Relaxed structures from a DFT study of Co(CO)3 adsorbed on Al/Co-terminated CoAl(110)

They can include metastable forms and reference structures, such as a clean host or a free molecule. Learned potentials proposed many of the starting structures, and made any amorphous part.

A slab (Al32C3Co33O3), relaxed in rev-vdW-DF2 with the first 32 atoms held:
71
Lattice="9.8332 0 0 -3.2777 9.2708 0 0 0 25" pbc="T T F"
Al 0 0 6
Co 2.458 0 6
Al 4.917 0 6
Co 7.375 0 6
Co -0.819 2.318 6
Al 1.639 2.318 6
Co 4.097 2.318 6
Al 6.555 2.318 6
Al -1.639 4.635 6
Co 0.819 4.635 6
Al 3.278 4.635 6
Co 5.736 4.635 6
Co -2.458 6.953 6
Al 0 6.953 6
Co 2.458 6.953 6
Al 4.917 6.953 6
Co 0.819 1.159 8.007
Al 3.278 1.159 8.007
Co 5.736 1.159 8.007
Al 8.194 1.159 8.007
Al 0 3.477 8.007
Co 2.458 3.477 8.007
Al 4.917 3.477 8.007
Co 7.375 3.477 8.007
Co -0.819 5.794 8.007
Al 1.639 5.794 8.007
Co 4.097 5.794 8.007
Al 6.555 5.794 8.007
Al -1.639 8.112 8.007
Co 0.819 8.112 8.007
Al 3.278 8.112 8.007
Co 5.736 8.112 8.007
Co 2.437 0.007 10.02
Al 4.916 0.005 10.005
Co -0.805 2.305 10.011
Al 1.643 2.326 10.018
Co 4.093 2.324 9.992
Al 6.556 2.317 10.008
Co 0.822 4.636 9.99
Al 3.275 4.637 10.016
Co 5.729 4.637 9.992
Al 8.19 4.634 10.005
Al 4.91 6.947 10.018
Al -0.002 6.954 10.009
Co 2.459 6.951 9.99
Co 7.361 6.971 10.02
Co 4.114 9.261 10.011
Al 9.831 0.001 10.053
Co 5.739 1.171 11.928
Co 2.462 3.493 11.937
Co 7.364 3.47 11.928
Co -0.819 5.786 11.92
Co 4.083 5.786 11.937
Co 0.827 8.115 11.92
Al 3.31 1.149 12.093
Co 0.837 1.245 12.073
Al 8.176 1.172 12.145
Al -0.038 3.512 12.098
Al 4.919 3.475 12.141
Al 1.625 5.804 12.135
Al 6.575 5.767 12.093
Al 3.232 8.136 12.098
Co 5.661 8.067 12.072
Al -1.595 8.081 12.161
C 1.004 1.518 13.948
C 5.459 7.819 13.947
Co -2.941 9.032 13.896
O 1.267 2.352 14.75
O 4.759 7.293 14.749
C -2.22 8.521 15.413
O -1.705 8.156 16.378

A slab (Al32C3Co33O3), relaxed in rev-vdW-DF2 with the first 32 atoms held:
71
Lattice="9.8332 0 0 -3.2777 9.2708 0 0 0 25" pbc="T T F"
Al 0 0 6
Co 2.458 0 6
Al 4.917 0 6
Co 7.375 0 6
Co -0.819 2.318 6
Al 1.639 2.318 6
Co 4.097 2.318 6
Al 6.555 2.318 6
Al -1.639 4.635 6
Co 0.819 4.635 6
Al 3.278 4.635 6
Co 5.736 4.635 6
Co -2.458 6.953 6
Al 0 6.953 6
Co 2.458 6.953 6
Al 4.917 6.953 6
Co 0.819 1.159 8.007
Al 3.278 1.159 8.007
Co 5.736 1.159 8.007
Al 8.194 1.159 8.007
Al 0 3.477 8.007
Co 2.458 3.477 8.007
Al 4.917 3.477 8.007
Co 7.375 3.477 8.007
Co -0.819 5.794 8.007
Al 1.639 5.794 8.007
Co 4.097 5.794 8.007
Al 6.555 5.794 8.007
Al -1.639 8.112 8.007
Co 0.819 8.112 8.007
Al 3.278 8.112 8.007
Co 5.736 8.112 8.007
Co 2.444 0.016 10.018
Al 4.915 0.002 10.008
Co -0.806 2.302 10.012
Al 1.63 2.312 10.028
Co 4.076 2.325 10.009
Al 6.549 2.319 10.005
Al -1.638 4.635 10.004
Co 0.839 4.635 10.031
Co 5.737 4.639 9.991
Al 3.286 4.651 10.002
Co 2.455 6.947 10.014
Al 0 6.953 10.013
Al 4.916 6.957 10.008
Co 7.369 6.955 9.992
Co 4.099 9.268 9.991
Al 6.552 9.262 10.022
Co 5.734 1.159 11.926
Co 7.372 3.482 11.924
Co -0.824 5.783 11.922
Co 4.113 5.808 11.914
Co 0.827 8.118 11.925
Co 5.727 8.095 11.937
Co 2.49 3.524 11.98
Co 0.769 1.106 12.087
Al 8.146 1.173 12.092
Al -0.032 3.483 12.107
Al 4.943 3.466 12.11
Al 6.562 5.787 12.14
Al -1.612 8.08 12.099
Al 3.269 8.122 12.133
Al 3.304 1.152 12.17
Al 1.602 5.85 12.307
C 2.175 4.026 13.736
C 0.445 0.97 13.948
Co 1.836 2.254 13.913
O 1.995 5.136 14.252
O 9.559 0.446 14.733
C 2.241 2.091 15.613
O 2.538 1.982 16.72

A slab (Al32C3Co33O3), relaxed in rev-vdW-DF2 with the first 32 atoms held:
71
Lattice="9.8332 0 0 -3.2777 9.2708 0 0 0 25" pbc="T T F"
Al 0 0 6
Co 2.458 0 6
Al 4.917 0 6
Co 7.375 0 6
Co -0.819 2.318 6
Al 1.639 2.318 6
Co 4.097 2.318 6
Al 6.555 2.318 6
Al -1.639 4.635 6
Co 0.819 4.635 6
Al 3.278 4.635 6
Co 5.736 4.635 6
Co -2.458 6.953 6
Al 0 6.953 6
Co 2.458 6.953 6
Al 4.917 6.953 6
Co 0.819 1.159 8.007
Al 3.278 1.159 8.007
Co 5.736 1.159 8.007
Al 8.194 1.159 8.007
Al 0 3.477 8.007
Co 2.458 3.477 8.007
Al 4.917 3.477 8.007
Co 7.375 3.477 8.007
Co -0.819 5.794 8.007
Al 1.639 5.794 8.007
Co 4.097 5.794 8.007
Al 6.555 5.794 8.007
Al -1.639 8.112 8.007
Co 0.819 8.112 8.007
Al 3.278 8.112 8.007
Co 5.736 8.112 8.007
Co 7.358 0.01 10.01
Co -0.82 2.32 9.99
Al 1.641 2.316 10.009
Co 4.111 2.299 10.02
Al 6.562 2.324 10.018
Al -1.637 4.634 10.016
Co 0.817 4.635 9.99
Al 3.282 4.637 10.005
Co 5.743 4.634 9.992
Co -2.454 6.947 9.992
Al -0.004 6.945 10.018
Co 2.444 6.966 10.01
Al 4.916 6.953 10.008
Co -0.798 9.264 10.02
Al 6.556 9.266 10.005
Al 1.641 9.269 10.052
Co 0.812 1.156 11.92
Co 2.458 3.485 11.92
Co 7.389 3.485 11.937
Co -0.823 5.778 11.937
Co 4.108 5.801 11.928
Co 5.734 8.1 11.928
Al 8.24 1.135 12.098
Co 5.811 1.204 12.072
Al 0.014 3.467 12.135
Al 4.897 3.504 12.092
Al 1.677 5.759 12.098
Al 6.553 5.796 12.141
Co 0.802 8.026 12.072
Al -1.671 8.121 12.093
Al 3.296 8.099 12.145
Al 3.234 1.189 12.162
Co 4.583 0.235 13.897
C 6.012 1.453 13.948
C 0.637 7.75 13.947
O 6.711 1.983 14.747
O 0.374 6.914 14.746
C 3.867 0.738 15.418
O 3.357 1.097 16.388

A slab (Al32C3Co33O3), relaxed in rev-vdW-DF2 with the first 32 atoms held:
71
Lattice="9.8332 0 0 -3.2777 9.2708 0 0 0 25" pbc="T T F"
Al 0 0 6
Co 2.458 0 6
Al 4.917 0 6
Co 7.375 0 6
Co -0.819 2.318 6
Al 1.639 2.318 6
Co 4.097 2.318 6
Al 6.555 2.318 6
Al -1.639 4.635 6
Co 0.819 4.635 6
Al 3.278 4.635 6
Co 5.736 4.635 6
Co -2.458 6.953 6
Al 0 6.953 6
Co 2.458 6.953 6
Al 4.917 6.953 6
Co 0.819 1.159 8.007
Al 3.278 1.159 8.007
Co 5.736 1.159 8.007
Al 8.194 1.159 8.007
Al 0 3.477 8.007
Co 2.458 3.477 8.007
Al 4.917 3.477 8.007
Co 7.375 3.477 8.007
Co -0.819 5.794 8.007
Al 1.639 5.794 8.007
Co 4.097 5.794 8.007
Al 6.555 5.794 8.007
Al -1.639 8.112 8.007
Co 0.819 8.112 8.007
Al 3.278 8.112 8.007
Co 5.736 8.112 8.007
Co 2.444 0.012 10.01
Al 4.917 0 10.008
Co -0.797 2.311 10.021
Co 4.081 2.327 10.01
Al 6.557 2.313 10.005
Al -1.636 4.634 10.009
Co 0.833 4.617 10.02
Al 3.285 4.642 10.017
Co 5.736 4.638 9.99
Al 0.005 6.954 10.005
Co 2.465 6.951 9.992
Al 4.92 6.951 10.016
Co 7.373 6.952 9.99
Co 4.102 9.265 9.993
Al 6.552 9.262 10.018
Al 1.641 2.316 10.052
Co 5.735 1.146 11.928
Co 7.369 3.473 11.921
Co -0.818 5.801 11.921
Co 4.112 5.803 11.937
Co 0.831 8.118 11.928
Co 5.734 8.095 11.937
Co 0.803 1.073 12.072
Al 3.297 1.145 12.144
Al 8.163 1.167 12.094
Co 2.534 3.522 12.071
Al 4.964 3.452 12.097
Al 1.62 5.821 12.094
Al 6.57 5.784 12.135
Al -1.6 8.076 12.098
Al 3.276 8.113 12.141
Al -0.04 3.505 12.164
C 0.654 0.792 13.948
Co 1.315 2.549 13.899
C 2.75 3.76 13.946
O 3.459 4.28 14.743
O -2.876 9.222 14.747
C 0.617 3.045 15.431
O 0.12 3.399 16.409

A slab (Al32C3Co33O3), relaxed in rev-vdW-DF2 with the first 32 atoms held:
71
Lattice="9.8332 0 0 -3.2777 9.2708 0 0 0 25" pbc="T T F"
Al 0 0 6
Co 2.458 0 6
Al 4.917 0 6
Co 7.375 0 6
Co -0.819 2.318 6
Al 1.639 2.318 6
Co 4.097 2.318 6
Al 6.555 2.318 6
Al -1.639 4.635 6
Co 0.819 4.635 6
Al 3.278 4.635 6
Co 5.736 4.635 6
Co -2.458 6.953 6
Al 0 6.953 6
Co 2.458 6.953 6
Al 4.917 6.953 6
Co 0.819 1.159 8.007
Al 3.278 1.159 8.007
Co 5.736 1.159 8.007
Al 8.194 1.159 8.007
Al 0 3.477 8.007
Co 2.458 3.477 8.007
Al 4.917 3.477 8.007
Co 7.375 3.477 8.007
Co -0.819 5.794 8.007
Al 1.639 5.794 8.007
Co 4.097 5.794 8.007
Al 6.555 5.794 8.007
Al -1.639 8.112 8.007
Co 0.819 8.112 8.007
Al 3.278 8.112 8.007
Co 5.736 8.112 8.007
Co 2.445 0.016 10.008
Al 4.917 0 10
Co 7.383 0.005 10.015
Al 1.634 2.321 10.015
Co 4.078 2.325 10.008
Al 6.551 2.316 10.01
Co 9.018 2.293 10.037
Al -1.638 4.635 9.996
Co 0.845 4.64 10.037
Al 3.287 4.646 10.01
Co 5.735 4.639 9.988
Co 2.456 6.944 10.015
Al 0 6.958 10.01
Al 4.914 6.955 10.002
Co 7.372 6.953 9.988
Al 6.549 9.259 10.01
Co 5.725 1.147 11.921
Co 7.377 3.484 11.913
Co -0.826 5.79 11.913
Co 4.123 5.806 11.916
Co 0.827 8.126 11.921
Co 5.734 8.084 11.916
Co 0.807 1.106 12.011
Co 2.504 3.506 12.011
Al -0.031 3.499 12.08
Al 4.953 3.461 12.108
Al 6.567 5.786 12.139
Al -1.612 8.083 12.108
Al 3.271 8.117 12.128
Al 3.292 1.149 12.162
Al 8.119 1.166 12.287
Al 1.607 5.864 12.287
C 0.157 1.3 13.723
C 2.105 4.055 13.723
Co 1.671 2.295 13.928
O 8.876 1.082 14.223
O 1.939 5.179 14.222
C 1.711 2.269 15.68
O 1.739 2.253 16.831
